Relaxed surfaces of AgCaAsO4 (Pnma)

Miller indices refer to the conventional cell with roughly a = 11.6 Å, b = 6.7 Å, c = 5.2 Å. A slab's termination, or an adsorbate's site, needn't be the most stable one. Unless it was free, the lattice is the bulk crystal's, which may come from another functional.

A (100) slab with NH3 added as an adsorbate (8 Ag, 8 As, 8 Ca, 3 H, 1 N and 32 O atoms), relaxed in r2SCAN with the first 18 atoms held:
60
Lattice="5.3613 6.6309 0 -5.3613 6.6309 0 0 0 25.9095" pbc="T T F"
Ca -2.706 8.294 6.621
Ca 2.654 8.298 6.622
O -1.707 3.58 6.745
O -1.724 6.37 6.721
O 3.629 6.37 6.728
O -1.713 10.211 6.745
O 1.33 4.959 7.415
O 1.334 11.596 7.399
As -2.349 4.979 7.463
As 3.009 4.975 7.469
O -3.663 8.271 8.538
O 1.694 8.283 8.538
Ag 0.05 3.473 8.841
Ag 0.06 10.116 8.836
Ag 0.059 13.101 8.824
Ag 0.064 6.454 8.854
O -1.813 4.992 9.098
O 3.556 4.99 9.1
O -1.317 1.667 10.098
As -2.992 8.289 10.106
O -1.315 8.299 10.1
As 2.367 8.291 10.104
O 1.649 2.981 10.887
O -3.696 6.974 10.912
O 1.656 6.975 10.904
O 1.656 9.614 10.893
Ca -2.644 4.975 11.277
Ca 2.71 4.974 11.271
Ca 0.036 1.655 12.123
Ca 0.036 8.302 12.124
O -1.02 3.654 12.505
O -1.015 6.298 12.492
O 4.334 6.294 12.471
O -1.035 10.286 12.49
O -4.006 4.969 13.288
As -0.315 4.978 13.301
O 1.364 4.971 13.299
As -0.321 11.609 13.274
O 0.855 1.585 14.321
O 0.854 8.327 14.322
Ag -2.586 6.859 14.478
Ag 2.752 9.771 14.518
Ag 2.69 6.789 14.555
Ag -2.691 9.838 14.602
O -1.009 11.63 14.834
O -0.996 4.995 14.857
As 0.298 1.631 15.95
As 0.301 8.319 15.953
O 3.977 8.275 15.985
O -1.38 8.353 15.991
O 0.944 3.03 16.65
O -4.478 6.867 16.731
O 0.92 6.928 16.687
O 0.917 9.724 16.698
Ca -0.081 4.974 16.828
Ca -0.18 11.601 16.793
H -2.818 4.156 17.481
H -2.822 5.813 17.48
N -2.348 4.986 17.855
H -2.502 4.987 18.856

A (100) slab (8 Ag, 8 As, 8 Ca and 32 O atoms), relaxed in r2SCAN with the first 18 atoms held:
56
Lattice="5.3613 6.6309 0 -5.3613 6.6309 0 0 0 25.9095" pbc="T T F"
Ca -2.706 8.294 6.621
Ca 2.654 8.298 6.622
O -1.707 3.58 6.745
O -1.724 6.37 6.721
O 3.629 6.37 6.728
O -1.713 10.211 6.745
O 1.33 4.959 7.415
O 1.334 11.596 7.399
As -2.349 4.979 7.463
As 3.009 4.975 7.469
O -3.663 8.271 8.538
O 1.694 8.283 8.538
Ag 0.05 3.473 8.841
Ag 0.06 10.116 8.836
Ag 0.059 13.101 8.824
Ag 0.064 6.454 8.854
O -1.813 4.992 9.098
O 3.556 4.99 9.1
O -1.317 1.667 10.098
As -2.992 8.289 10.106
O -1.315 8.299 10.1
As 2.367 8.291 10.104
O 1.652 2.983 10.886
O -3.698 6.974 10.911
O 1.66 6.972 10.902
O 1.654 9.613 10.893
Ca -2.644 4.974 11.277
Ca 2.717 4.974 11.28
Ca 0.035 1.66 12.119
Ca 0.035 8.295 12.12
O -1.025 3.653 12.506
O -1.016 6.294 12.487
O 4.339 6.294 12.493
O -1.03 10.285 12.513
O -3.998 4.969 13.297
As -0.312 4.977 13.292
O 1.365 4.967 13.301
As -0.314 11.609 13.294
O 0.866 1.636 14.3
O 0.872 8.276 14.298
Ag -2.615 6.823 14.521
Ag 2.732 9.786 14.545
Ag 2.747 6.806 14.572
Ag -2.631 9.8 14.579
O -0.99 4.993 14.855
O -0.98 11.625 14.864
As 0.33 1.662 15.934
As 0.329 8.285 15.93
O -1.349 1.699 15.996
O -1.351 8.29 15.986
O 0.985 3.061 16.641
O -4.423 6.902 16.688
O 0.956 6.89 16.667
O 0.962 9.68 16.659
Ca -0.03 4.967 16.771
Ca -0.024 11.6 16.78
